Relaxed structures from a DFT study of interstitial C next to interstitial C in C (Fd-3m)

They can include metastable forms and reference structures, such as a clean host or a free molecule. Learned potentials proposed many of the starting structures, and made any amorphous part.

A periodic cell (C258, charge -1, net moment 1 μB), relaxed in DD-r2SCAN (17.3% exact exchange):
258
Lattice="-7.0916 7.0916 7.0916 7.0916 -7.0916 7.0916 7.0916 7.0916 -7.0916" pbc="T T T"
C 7.09 5.33 -5.325
C 6.206 4.447 -4.441
C 6.2 7.969 -4.444
C 7.096 3.574 -3.57
C 5.31 8.844 -3.566
C 3.555 3.54 -3.534
C 5.319 5.325 -3.546
C 3.547 7.086 -3.529
C 6.214 2.691 -2.684
C 4.441 4.436 -2.651
C 7.994 4.476 -2.696
C 6.207 6.212 -2.662
C 4.431 7.969 -2.658
C 2.673 2.65 -2.644
C 2.682 6.195 -2.614
C 7.173 1.913 -1.842
C 5.333 3.558 -1.773
C 8.913 3.638 -1.836
C 7.099 5.334 -1.781
C 5.322 7.093 -1.77
C 3.541 8.853 -1.77
C 1.783 3.527 -1.746
C 3.564 5.318 -1.748
C 1.781 7.087 -1.739
C 8.067 2.807 -0.999
C 0.894 2.647 -0.875
C 4.463 2.672 -0.87
C 2.67 4.428 -0.869
C 6.218 4.445 -0.883
C 0.89 6.199 -0.863
C 4.443 6.206 -0.874
C 2.662 7.974 -0.871
C 0.871 9.744 -0.87
C 4.428 9.736 -0.899
C 2.611 11.483 -0.904
C 6.606 1.266 -0.676
C 8.898 1.847 -0.197
C 10.619 0.019 -0.009
C 7.807 0.968 0.034
C 1.781 1.763 0.003
C 12.406 1.768 -0.007
C 0.002 3.535 0.006
C 3.558 3.548 0.01
C 10.633 3.544 -0.014
C 7.128 3.582 0.003
C 1.779 5.314 0.012
C 5.328 5.326 0.006
C -0.001 7.088 0.015
C 3.553 7.092 0.009
C 1.769 8.861 0.01
C -0.007 10.643 0.011
C 3.531 10.622 -0.011
C 1.765 12.404 -0.005
C 5.372 1.897 0.08
C 9.717 -0.872 0.895
C 13.291 -0.881 0.884
C 0.891 0.882 0.882
C 4.484 0.894 0.904
C 11.509 0.882 0.877
C 9.718 2.642 0.855
C 2.672 2.654 0.889
C 0.89 4.424 0.889
C 4.441 4.441 0.9
C 7.983 4.448 0.888
C -0.889 6.199 0.891
C 2.664 6.205 0.893
C 6.21 6.212 0.885
C 0.885 7.977 0.894
C 4.44 7.982 0.885
C 2.658 9.749 0.882
C -0.891 9.756 0.895
C 0.883 11.53 0.887
C 6.217 2.716 0.978
C 6.555 -0.549 1.312
C 7.62 0.546 1.307
C 3.564 -1.756 1.761
C 10.626 -1.766 1.779
C 1.778 0.005 1.766
C 12.402 -0.001 1.767
C 0 1.762 1.763
C 3.559 1.776 1.783
C 10.606 1.752 1.754
C 1.78 3.538 1.77
C 8.842 3.525 1.763
C 5.324 3.584 1.821
C -0.002 5.307 1.767
C 3.552 5.323 1.774
C 7.088 5.329 1.775
C 1.775 7.092 1.773
C 5.329 7.097 1.767
C -0.001 8.868 1.775
C 3.555 8.872 1.765
C -1.777 10.643 1.778
C 1.779 10.647 1.765
C 7.162 -1.761 1.91
C 8.841 -0.065 1.904
C 5.335 0.081 1.942
C 7.013 1.768 1.961
C 2.674 -2.642 2.645
C 0.891 -0.872 2.647
C 0.889 2.645 2.646
C 11.502 2.634 2.635
C -0.895 4.396 2.627
C 9.73 4.411 2.642
C 2.671 7.985 2.647
C 0.892 9.762 2.649
C 9.757 -2.664 2.682
C 6.215 -2.65 2.687
C 4.441 -0.873 2.693
C 11.518 -0.885 2.662
C 2.666 0.889 2.662
C 9.733 0.874 2.685
C 4.427 2.677 2.694
C 7.965 2.653 2.706
C 2.662 4.432 2.655
C 6.204 4.455 2.687
C 0.886 6.201 2.654
C 4.445 6.213 2.651
C 7.964 6.207 2.65
C -0.889 7.975 2.657
C -2.658 9.747 2.668
C 8.045 -0.954 2.826
C 6.132 0.962 2.856
C 1.78 -1.744 3.524
C 0 0.004 3.54
C 1.775 1.772 3.545
C 0 3.519 3.517
C 10.616 3.513 3.52
C -1.785 5.263 3.491
C 1.779 5.313 3.526
C 8.832 5.309 3.522
C -0.013 7.088 3.538
C 3.568 7.095 3.52
C -1.768 8.856 3.548
C 1.786 8.874 3.525
C 7.099 -3.551 3.566
C 5.325 -1.768 3.573
C 8.902 -1.81 3.64
C 3.54 0.01 3.568
C 8.857 1.765 3.576
C 3.539 3.556 3.558
C 7.08 3.557 3.577
C 5.321 5.334 3.559
C 7.09 -0.001 3.655
C 5.273 1.818 3.656
C 6.213 -4.433 4.437
C 4.441 -2.651 4.438
C 2.66 -0.871 4.436
C 0.887 0.889 4.43
C -0.894 2.63 4.398
C 9.739 2.643 4.439
C 2.654 2.661 4.442
C -2.69 4.383 4.384
C 0.889 4.406 4.397
C 4.431 4.443 4.445
C 7.96 4.431 4.441
C -0.909 6.128 4.354
C 2.685 6.209 4.39
C 6.203 6.215 4.439
C -2.675 7.95 4.415
C 0.9 7.992 4.413
C 4.456 7.988 4.403
C 2.685 9.775 4.399
C 7.992 -2.684 4.478
C 6.203 -0.891 4.485
C 4.405 0.9 4.485
C 7.979 0.886 4.487
C 6.189 2.686 4.488
C -3.662 5.234 5.24
C -1.932 6.887 5.185
C 7.094 -5.322 5.323
C 5.326 -3.544 5.322
C 3.56 -1.752 5.322
C 1.771 0.008 5.323
C -0.003 1.772 5.312
C 3.528 1.778 5.348
C -1.782 3.497 5.265
C 1.771 3.543 5.316
C 8.833 3.521 5.324
C 5.313 3.565 5.35
C 0.026 5.282 5.265
C 3.546 5.324 5.316
C 7.084 5.324 5.327
C 1.813 7.076 5.265
C 5.319 7.099 5.316
C -3.523 8.848 5.332
C 3.587 8.874 5.27
C 7.096 -1.785 5.352
C 5.311 0.004 5.354
C 7.081 1.777 5.356
C -0.904 4.369 6.124
C -2.836 6.059 6.066
C 1.004 6.134 6.089
C 2.714 8 6.12
C 4.44 -4.431 6.191
C 6.208 -2.666 6.219
C 2.681 -2.625 6.189
C 0.888 -0.876 6.204
C 4.432 -0.878 6.22
C -0.885 0.889 6.203
C 2.648 0.895 6.22
C 6.2 0.887 6.23
C 0.882 2.667 6.205
C 4.428 2.664 6.226
C 2.667 4.425 6.212
C 6.196 4.445 6.222
C 4.422 6.212 6.207
C 7.973 6.206 6.205
C -4.425 7.968 6.205
C 6.204 7.977 6.204
C -1.129 7.191 6.26
C -1.9 5.211 6.902
C 1.779 -1.759 7.089
C 5.315 -1.778 7.098
C 0.001 0.006 7.09
C 3.54 0.005 7.101
C -1.771 1.775 7.088
C 1.765 1.781 7.098
C 5.315 1.775 7.107
C 3.546 3.546 7.1
C -0.016 3.559 7.086
C 1.769 5.33 7.072
C 5.31 5.329 7.099
C -3.547 7.06 7.065
C -1.075 6.308 7.178
C 6.202 -4.447 7.969
C 4.424 -2.671 7.968
C 2.654 -0.883 7.976
C 0.883 0.894 7.977
C 4.427 0.888 7.986
C -0.883 2.669 7.974
C 2.655 2.667 7.985
C -2.662 4.431 7.953
C 4.424 4.438 7.986
C 0.877 4.465 7.987
C -4.428 6.207 7.971
C 5.308 -3.571 8.843
C 3.531 -1.786 8.852
C 1.764 0.003 8.86
C 5.312 -0.006 8.863
C 0.004 1.78 8.863
C 3.54 1.775 8.87
C -1.759 3.564 8.853
C 1.769 3.556 8.871
C 4.419 -0.906 9.731
C -0.878 0.894 9.744
C 2.649 0.883 9.744
C -2.644 2.675 9.737
C 0.89 2.664 9.757
C -0.002 0.005 10.637
C 3.521 -0.013 10.612
C -1.756 1.78 10.623
C 1.777 1.772 10.643
C -3.528 3.562 10.619
C 2.611 -0.912 11.483
C 0.886 0.887 11.525
C 1.766 -0.008 12.401
C -0.002 0.001 14.181

A periodic cell (C258, charge +1, net moment 1 μB), relaxed in r2SCAN:
258
Lattice="-7.1201 7.1201 7.1201 7.1201 -7.1201 7.1201 7.1201 7.1201 -7.1201" pbc="T T T"
C 5.345 7.111 -5.342
C 8.007 6.224 -4.453
C 6.232 7.996 -4.459
C 4.461 6.223 -4.442
C 5.344 5.332 -3.555
C 7.12 7.114 -3.564
C 5.343 8.877 -3.576
C 3.586 7.114 -3.537
C 9.795 2.676 -2.671
C 4.453 4.443 -2.665
C 8.015 4.453 -2.671
C 2.687 6.223 -2.65
C 6.232 6.225 -2.669
C 4.459 7.995 -2.664
C 6.231 2.661 -2.65
C 7.187 1.835 -1.751
C 10.692 1.789 -1.784
C 1.78 3.553 -1.779
C 5.346 3.556 -1.774
C 8.927 3.588 -1.78
C 3.567 5.333 -1.769
C 7.122 5.342 -1.782
C 1.782 7.111 -1.768
C 5.343 7.113 -1.776
C 3.548 8.876 -1.783
C 9.818 0.91 -0.882
C 4.472 2.662 -0.884
C 8.069 2.725 -0.877
C 2.673 4.442 -0.887
C 6.234 4.456 -0.886
C 0.889 6.223 -0.886
C 4.45 6.224 -0.885
C 2.66 7.995 -0.884
C 6.226 8.005 -0.894
C 4.424 9.755 -0.905
C 2.575 11.5 -0.919
C 6.514 1.104 -0.648
C 10.696 0.003 0.004
C 1.772 1.773 -0.007
C 8.987 1.846 0.026
C 3.564 3.552 0.003
C 7.138 3.591 0.012
C 1.779 5.332 0.002
C 5.336 5.341 0.001
C 3.553 7.113 0.004
C 7.112 7.122 -0.008
C 1.755 8.877 0.003
C 5.328 8.891 -0.006
C 3.493 10.621 -0.016
C 1.744 12.437 -0.011
C 5.385 1.863 0.084
C 7.411 0.189 0.189
C 9.818 -0.883 0.91
C 0.885 0.884 0.884
C 4.476 0.896 0.897
C 11.582 0.887 0.888
C 2.67 2.663 0.885
C 9.84 2.71 0.894
C 0.889 4.444 0.886
C 4.448 4.453 0.896
C 8.014 4.47 0.89
C 2.663 6.224 0.894
C 6.219 6.233 0.884
C 0.875 7.996 0.894
C 4.44 8.005 0.889
C 2.635 9.758 0.887
C 0.87 11.557 0.891
C 8.2 1.008 1.008
C 6.255 2.733 0.952
C 6.514 -0.648 1.105
C 7.187 -1.751 1.836
C 10.692 -1.785 1.79
C 1.772 -0.007 1.774
C 8.987 0.025 1.847
C -0.001 1.772 1.773
C 3.559 1.777 1.777
C 7.169 1.839 1.839
C 10.706 1.781 1.781
C 1.778 3.555 1.777
C 5.341 3.59 1.81
C 8.908 3.577 1.777
C -0.006 5.331 1.774
C 3.553 5.34 1.783
C 7.103 5.351 1.771
C 1.769 7.114 1.785
C 5.33 7.121 1.777
C -0.011 8.891 1.784
C 3.547 8.893 1.778
C -1.785 10.671 1.786
C 1.767 10.671 1.779
C -0.007 12.451 1.782
C 5.385 0.083 1.864
C -0.898 4.417 2.636
C 9.774 4.449 2.65
C 7.977 6.233 2.645
C 6.231 -2.65 2.661
C 9.795 -2.672 2.676
C 4.472 -0.885 2.663
C 8.069 -0.878 2.726
C 2.67 0.885 2.663
C 9.84 0.894 2.71
C 6.255 0.951 2.733
C 0.89 2.663 2.663
C 4.45 2.679 2.68
C 8.026 2.703 2.703
C 11.576 2.652 2.653
C 2.664 4.449 2.672
C 6.22 4.469 2.684
C 0.878 6.223 2.674
C 4.442 6.233 2.671
C -0.904 8.001 2.671
C 2.662 8.006 2.674
C 6.218 8.014 2.662
C 0.882 9.782 2.675
C 4.444 9.794 2.661
C -0.893 11.561 2.676
C 2.667 11.57 2.663
C -0.007 3.547 3.547
C 10.656 3.523 3.524
C -1.813 5.275 3.494
C 8.842 5.333 3.517
C 7.102 7.124 3.549
C 1.78 -1.78 3.554
C 5.346 -1.775 3.557
C 8.927 -1.78 3.588
C 3.564 0.003 3.553
C 7.138 0.012 3.592
C 1.778 1.777 3.556
C 5.34 1.809 3.591
C 8.908 1.777 3.578
C 3.552 3.563 3.564
C 7.107 3.574 3.575
C 1.772 5.341 3.564
C 5.33 5.35 3.567
C -0.03 7.111 3.564
C 3.555 7.122 3.56
C -1.789 8.877 3.566
C 1.775 8.897 3.564
C -3.56 10.672 3.564
C -0.002 10.672 3.566
C 4.453 -2.665 4.443
C 2.673 -0.888 4.442
C 0.889 0.886 4.444
C -0.898 2.636 4.418
C 9.774 2.649 4.45
C 2.664 2.671 4.45
C -2.726 4.388 4.388
C 0.883 4.449 4.45
C 7.976 4.445 4.446
C -0.943 6.143 4.364
C 6.217 6.235 4.449
C -2.745 7.978 4.391
C 4.449 8.015 4.445
C 8.015 -2.671 4.453
C 6.234 -0.887 4.456
C 4.448 0.895 4.454
C 8.014 0.889 4.47
C 6.22 2.683 4.47
C 4.443 4.454 4.454
C 2.67 6.233 4.453
C 0.887 8.008 4.47
C -2.072 6.874 5.123
C -3.758 5.218 5.219
C 5.344 -3.555 5.332
C 3.567 -1.77 5.333
C 7.122 -1.783 5.342
C 1.779 0.002 5.333
C 5.336 0.001 5.342
C -0.006 1.773 5.331
C 3.553 1.782 5.341
C -1.813 3.493 5.275
C 8.842 3.516 5.333
C 1.772 3.563 5.342
C -0.034 5.33 5.33
C 3.557 5.342 5.343
C 7.1 5.339 5.339
C 1.798 7.132 5.349
C 5.336 7.123 5.337
C -3.565 8.877 5.338
C 7.103 1.771 5.351
C 5.33 3.566 5.35
C -2.969 6.038 6.038
C -0.943 4.363 6.143
C 8.007 -4.454 6.225
C 4.461 -4.443 6.223
C 2.687 -2.651 6.224
C 6.232 -2.67 6.225
C 0.889 -0.886 6.223
C 4.45 -0.885 6.225
C 2.663 0.894 6.225
C 6.219 0.883 6.233
C 7.977 2.644 6.233
C 0.878 2.674 6.224
C 4.442 2.67 6.233
C 6.217 4.449 6.236
C 2.67 4.453 6.234
C 4.451 6.23 6.231
C 7.986 6.223 6.224
C -1.339 7.151 6.195
C -4.476 7.998 6.215
C 6.226 8.009 6.224
C 0.943 6.275 6.275
C -2.072 5.122 6.875
C 5.345 -5.343 7.112
C 7.12 -3.564 7.114
C 3.586 -3.538 7.114
C 1.782 -1.768 7.112
C 5.343 -1.777 7.114
C 3.553 0.003 7.113
C 7.112 -0.009 7.122
C 1.769 1.784 7.114
C 5.33 1.776 7.122
C 7.102 3.549 7.124
C -0.03 3.564 7.111
C 3.555 3.56 7.122
C 1.798 5.348 7.132
C 5.336 5.337 7.124
C -3.621 7.072 7.072
C 7.111 7.116 7.116
C -1.339 6.195 7.152
C 6.232 -4.46 7.997
C 4.459 -2.665 7.996
C 2.66 -0.885 7.995
C 6.226 -0.895 8.005
C 0.875 0.893 7.997
C 4.44 0.889 8.005
C -0.904 2.67 8.001
C 2.662 2.673 8.006
C 6.218 2.661 8.015
C -2.745 4.391 7.978
C 4.449 4.445 8.015
C 0.887 4.47 8.009
C -4.476 6.214 7.998
C 6.226 6.223 8.01
C 5.343 -3.577 8.878
C 3.548 -1.783 8.877
C 1.755 0.003 8.877
C 5.328 -0.007 8.891
C -0.011 1.783 8.892
C 3.547 1.777 8.894
C -1.789 3.565 8.877
C 1.775 3.563 8.897
C -3.565 5.338 8.877
C 4.424 -0.906 9.756
C 2.635 0.886 9.759
C 0.882 2.675 9.783
C 4.444 2.661 9.795
C 3.493 -0.016 10.622
C -1.785 1.785 10.671
C 1.767 1.778 10.671
C -3.56 3.564 10.672
C -0.002 3.565 10.673
C 2.575 -0.919 11.5
C 0.87 0.891 11.558
C -0.893 2.675 11.562
C 2.667 2.663 11.57
C 1.744 -0.011 12.437
C -0.007 1.781 12.452

A periodic cell (C258), relaxed in r2SCAN:
258
Lattice="-7.1201 7.1201 7.1201 7.1201 -7.1201 7.1201 7.1201 7.1201 -7.1201" pbc="T T T"
C 7.119 5.35 -5.344
C 6.231 4.463 -4.458
C 6.227 8.003 -4.458
C 4.451 6.231 -4.441
C 7.124 3.584 -3.585
C 5.344 5.344 -3.557
C 5.332 8.881 -3.578
C 3.57 3.552 -3.547
C 3.563 7.111 -3.539
C 2.683 2.659 -2.655
C 4.46 4.451 -2.661
C 8.024 4.485 -2.7
C 6.234 6.235 -2.669
C 4.451 8.001 -2.666
C 2.694 6.217 -2.622
C 7.195 1.908 -1.857
C 1.791 3.539 -1.752
C 5.356 3.567 -1.782
C 8.944 3.634 -1.832
C 3.58 5.336 -1.754
C 7.129 5.352 -1.786
C 5.345 7.12 -1.776
C 3.557 8.889 -1.777
C 1.79 7.114 -1.745
C 8.091 2.784 -0.995
C 0.898 2.657 -0.877
C 4.489 2.672 -0.878
C 2.685 4.44 -0.872
C 6.245 4.457 -0.888
C 0.895 6.223 -0.866
C 4.463 6.228 -0.877
C 2.674 8.004 -0.874
C 4.446 9.777 -0.901
C 2.614 11.524 -0.909
C 6.613 1.235 -0.704
C 8.925 1.786 -0.216
C 7.85 0.746 -0.053
C -0.001 0.001 0
C 10.68 0.018 -0.01
C 1.788 1.769 0.005
C 12.461 1.776 -0.006
C 0.003 3.549 0.007
C 10.667 3.543 -0.017
C 3.578 3.555 0.011
C 7.157 3.586 0.003
C 1.788 5.333 0.013
C 5.352 5.343 0.006
C -0.004 7.115 0.014
C 3.569 7.119 0.008
C 1.774 8.894 0.009
C -0.008 10.684 0.01
C 3.539 10.66 -0.01
C 1.768 12.452 -0.006
C 5.416 1.885 0.075
C 9.778 -0.874 0.917
C 13.347 -0.885 0.89
C 0.894 0.887 0.89
C 4.5 0.891 0.91
C 11.564 0.885 0.883
C 9.745 2.616 0.86
C 2.684 2.662 0.894
C 0.895 4.441 0.893
C 4.462 4.454 0.902
C 8.017 4.457 0.889
C 2.677 6.228 0.895
C 6.236 6.234 0.887
C 0.887 8.007 0.895
C 4.459 8.014 0.887
C -0.897 9.795 0.898
C 2.666 9.785 0.885
C 0.885 11.575 0.89
C 6.251 2.72 0.972
C 6.562 -0.569 1.327
C 7.645 0.515 1.294
C 3.573 -1.765 1.771
C 10.68 -1.773 1.796
C 1.783 0.004 1.778
C 12.457 -0.002 1.778
C 10.65 1.749 1.765
C 0.001 1.774 1.777
C 3.573 1.782 1.79
C 8.877 3.527 1.766
C 1.788 3.554 1.779
C 5.349 3.592 1.824
C -0.003 5.329 1.775
C 3.569 5.342 1.78
C 7.117 5.346 1.779
C 1.783 7.12 1.777
C 5.352 7.125 1.772
C -0.002 8.903 1.779
C 3.57 8.906 1.77
C -1.784 10.684 1.786
C 1.784 10.69 1.771
C 7.183 -1.774 1.928
C 8.879 -0.073 1.917
C 7.056 1.768 1.931
C 5.349 0.078 1.956
C 11.548 2.642 2.647
C -0.901 4.417 2.64
C 9.77 4.422 2.648
C 2.682 -2.654 2.658
C 6.236 -2.665 2.704
C 9.799 -2.675 2.696
C 0.894 -0.878 2.662
C 4.454 -0.879 2.709
C 2.676 0.893 2.676
C 9.773 0.873 2.7
C 0.894 2.666 2.666
C 4.447 2.686 2.702
C 8 2.655 2.708
C 2.673 4.45 2.666
C 6.23 4.468 2.694
C 0.889 6.227 2.663
C 4.466 6.236 2.659
C 7.995 6.229 2.657
C -0.894 8.007 2.664
C 2.685 8.017 2.652
C -2.671 9.785 2.677
C 0.896 9.803 2.655
C 8.077 -0.963 2.843
C 6.165 0.964 2.854
C 1.786 -1.757 3.544
C 10.658 3.524 3.532
C -0.003 3.551 3.545
C -1.796 5.286 3.505
C 1.789 5.34 3.542
C 8.864 5.324 3.53
C -0.012 7.119 3.546
C 3.587 7.125 3.53
C 1.797 8.915 3.529
C 7.127 -3.567 3.583
C 5.344 -1.776 3.59
C 0.001 0.004 3.557
C 3.552 0.009 3.585
C 1.781 1.784 3.563
C 8.893 1.768 3.59
C 3.554 3.571 3.572
C 7.107 3.565 3.586
C 5.344 5.353 3.57
C -1.778 8.887 3.559
C 8.939 -1.819 3.657
C 7.121 -0.002 3.669
C 5.301 1.824 3.663
C -0.897 2.648 4.42
C -2.705 4.4 4.401
C 0.897 4.458 4.439
C -0.918 6.161 4.372
C 2.705 6.232 4.401
C -2.696 7.978 4.428
C 0.914 8.03 4.412
C 4.481 8.02 4.417
C -0.883 9.816 4.421
C 2.698 9.815 4.415
C 6.24 -4.452 4.456
C 4.458 -2.663 4.458
C 8.024 -2.697 4.498
C 2.668 -0.877 4.457
C 6.227 -0.894 4.503
C 0.89 0.895 4.451
C 4.424 0.905 4.5
C 8.011 0.888 4.505
C 2.664 2.68 4.461
C 6.214 2.695 4.503
C 9.777 2.651 4.455
C 7.99 4.443 4.454
C 4.45 4.46 4.461
C 6.23 6.237 4.454
C -1.969 6.908 5.201
C 7.124 -5.344 5.345
C 5.35 -3.557 5.344
C 3.57 -1.764 5.346
C 1.777 0.008 5.346
C -0.003 1.784 5.335
C -1.788 3.519 5.287
C 8.865 3.53 5.344
C 1.774 3.575 5.343
C -3.689 5.247 5.258
C 7.113 5.343 5.345
C 0.009 5.357 5.308
C 3.564 5.35 5.335
C 1.869 7.134 5.252
C 5.346 7.127 5.336
C 3.616 8.919 5.286
C 7.125 -1.792 5.375
C 5.329 0.004 5.376
C 3.541 1.79 5.368
C 7.108 1.782 5.377
C 5.333 3.58 5.369
C -3.54 8.879 5.352
C -2.868 6.071 6.087
C 2.755 8.037 6.122
C 4.464 -4.448 6.216
C 6.234 -2.677 6.244
C 2.687 -2.646 6.217
C 0.892 -0.882 6.23
C 4.447 -0.885 6.245
C -0.887 0.894 6.228
C 2.658 0.901 6.244
C 0.884 2.687 6.232
C 4.439 2.683 6.249
C 7.992 2.66 6.245
C -0.91 4.402 6.156
C 2.664 4.471 6.234
C 6.222 4.461 6.246
C 4.448 6.237 6.23
C 8.004 6.229 6.229
C 1.02 6.359 6.208
C -4.446 7.997 6.23
C 6.221 0.891 6.254
C -1.179 7.203 6.283
C -1.93 5.224 6.936
C 1.786 -1.771 7.117
C 5.333 -1.789 7.126
C 0.002 0.006 7.117
C 3.552 0.005 7.129
C -1.777 1.784 7.116
C 1.771 1.792 7.126
C 5.331 1.786 7.135
C -0.015 3.583 7.116
C 3.551 3.575 7.13
C 5.336 5.349 7.127
C 1.784 5.391 7.126
C -3.572 7.083 7.093
C -1.111 6.321 7.218
C 6.229 -4.464 8.004
C 4.436 -2.69 8.001
C 2.663 -0.889 8.007
C 6.224 -0.899 8.014
C 0.886 0.898 8.007
C 4.442 0.893 8.016
C -0.887 2.684 8.006
C 2.662 2.683 8.017
C -2.683 4.443 7.988
C 0.877 4.496 8.022
C 4.443 4.458 8.02
C -4.451 6.229 8.006
C 5.329 -3.587 8.881
C 3.543 -1.797 8.885
C 1.769 0.002 8.892
C 5.331 -0.006 8.897
C 0.005 1.789 8.897
C 3.552 1.784 8.903
C -1.769 3.577 8.89
C 1.777 3.576 8.907
C 4.434 -0.91 9.768
C -0.88 0.898 9.78
C 2.656 0.887 9.779
C -2.655 2.684 9.776
C 0.892 2.678 9.796
C 3.528 -0.016 10.649
C -0.001 0.004 10.676
C -1.76 1.787 10.663
C 1.783 1.779 10.684
C -3.543 3.577 10.661
C 2.614 -0.92 11.524
C 0.888 0.889 11.569
C 1.769 -0.01 12.449
C -0.888 0.889 13.35
